Relaxed structures: MgIr2Sn2

One point defect at a time was put into MgIr2Sn2: Mg vacancy; Ir vacancy (8-fold site). The perfect cell has 30 atoms. Its lattice was held, and the atoms relaxed.

A neutral Mg vacancy in MgIr2Sn2 (Pmmn), 30-atom cell, relaxed in r2SCAN:
29
Lattice="4.32 4.4519 0 -8.64 4.4519 0 0 0 9.773" pbc="T T T"
Ir -4.32 2.226 0.049
Ir 0.009 2.217 0.019
Ir -4.329 6.687 0.019
Sn -2.119 2.131 1.631
Sn 2.16 2.226 1.624
Sn -2.201 6.773 1.631
Mg -4.281 4.452 1.694
Mg -0.039 4.452 1.694
Ir -4.32 2.226 3.327
Ir 0.005 2.244 3.337
Ir -4.325 6.66 3.337
Sn 0 0 4.731
Sn 0 4.446 4.784
Sn -4.32 4.458 4.784
Sn -2.164 2.228 4.979
Sn 2.16 2.226 4.982
Sn -2.157 6.676 4.979
Ir -6.486 4.45 6.426
Ir -2.16 4.452 6.439
Ir 2.166 4.454 6.426
Mg -2.171 2.225 8.092
Mg 2.16 2.226 8.065
Mg -2.149 6.679 8.092
Sn 0 0 8.177
Sn 0.007 4.437 8.163
Sn -4.327 4.466 8.163
Ir 2.151 4.434 9.746
Ir -6.471 4.47 9.746
Ir -2.16 4.452 9.759

A neutral Mg vacancy in MgIr2Sn2 (Pmmn), 30-atom cell, relaxed in PBEsol:
29
Lattice="4.3055 4.4385 0 -8.611 4.4385 0 0 0 9.7503" pbc="T T T"
Ir 0.012 2.201 0.028
Ir -4.317 6.676 0.028
Ir -4.305 2.219 0.056
Sn -2.112 2.121 1.631
Sn 2.153 2.219 1.631
Sn -2.194 6.756 1.631
Mg -4.264 4.44 1.695
Mg -0.041 4.437 1.695
Ir -4.305 2.219 3.315
Ir 0.004 2.241 3.323
Ir -4.31 6.636 3.323
Sn 0 0 4.712
Sn -4.305 4.442 4.78
Sn 0 4.435 4.78
Sn -2.154 2.224 4.963
Sn 2.153 2.219 4.965
Sn -2.151 6.653 4.963
Ir -6.466 4.435 6.411
Ir -2.153 4.439 6.434
Ir 2.16 4.442 6.411
Mg 2.153 2.219 8.037
Sn 0 0 8.145
Mg -2.163 2.216 8.068
Sn 0.01 4.421 8.144
Sn -4.316 4.456 8.144
Mg -2.142 6.661 8.068
Ir -2.153 4.439 9.73
Ir 2.151 4.417 9.722
Ir -6.456 4.46 9.722

A neutral Ir vacancy (8-fold site) in MgIr2Sn2 (Pmmn), 30-atom cell, relaxed in r2SCAN:
29
Lattice="4.32 4.4519 0 -8.64 4.4519 0 0 0 9.773" pbc="T T T"
Ir 0 2.226 0.096
Sn -2.212 2.232 1.585
Sn -6.428 6.672 1.585
Mg 0.003 0.004 1.67
Mg -0.003 4.448 1.67
Mg -4.32 4.452 1.732
Sn -2.16 6.678 1.711
Ir 0.073 6.595 3.354
Ir -4.393 6.761 3.354
Sn -4.32 4.452 4.74
Sn 0.001 0.129 4.757
Sn -0.001 4.323 4.757
Sn -2.189 2.17 5.029
Sn 2.189 2.282 5.029
Sn -2.16 6.678 4.957
Ir -2.164 4.418 6.416
Ir -6.476 4.486 6.416
Ir 2.16 4.452 6.547
Mg -2.16 6.678 8.011
Mg -2.176 2.242 8.115
Sn -8.616 4.442 8.137
Sn -4.32 4.452 8.094
Sn -0.024 4.462 8.137
Mg -6.464 6.662 8.115
Ir 2.16 4.452 9.74
Ir -6.458 4.421 9.767
Ir -2.182 4.483 9.767
Ir -4.264 6.662 9.765
Ir -0.056 6.694 9.765

A neutral Ir vacancy (8-fold site) in MgIr2Sn2 (Pmmn), 30-atom cell, relaxed in PBEsol:
29
Lattice="4.3055 4.4385 0 -8.611 4.4385 0 0 0 9.7503" pbc="T T T"
Ir -4.252 6.643 0.004
Ir -0.054 6.673 0.004
Ir 0 2.219 0.085
Sn -2.195 2.225 1.59
Sn -6.416 6.653 1.59
Mg 0.002 0.016 1.681
Mg -4.305 4.439 1.735
Mg -0.002 4.423 1.681
Sn -2.153 6.658 1.708
Ir 0.066 6.578 3.337
Ir -4.371 6.737 3.337
Sn 0.002 0.126 4.748
Sn -0.002 4.312 4.748
Sn -4.305 4.439 4.737
Sn -2.153 6.658 4.945
Sn -2.177 2.168 5.003
Sn 2.177 2.271 5.003
Ir -2.157 4.407 6.408
Ir -6.454 4.47 6.408
Ir 2.153 4.439 6.526
Mg -2.153 6.658 7.991
Mg -2.17 2.235 8.086
Sn -8.587 4.426 8.114
Sn -4.305 4.439 8.077
Sn -0.024 4.451 8.114
Mg -6.441 6.642 8.086
Ir -6.438 4.41 9.741
Ir 2.153 4.439 9.712
Ir -2.173 4.467 9.741
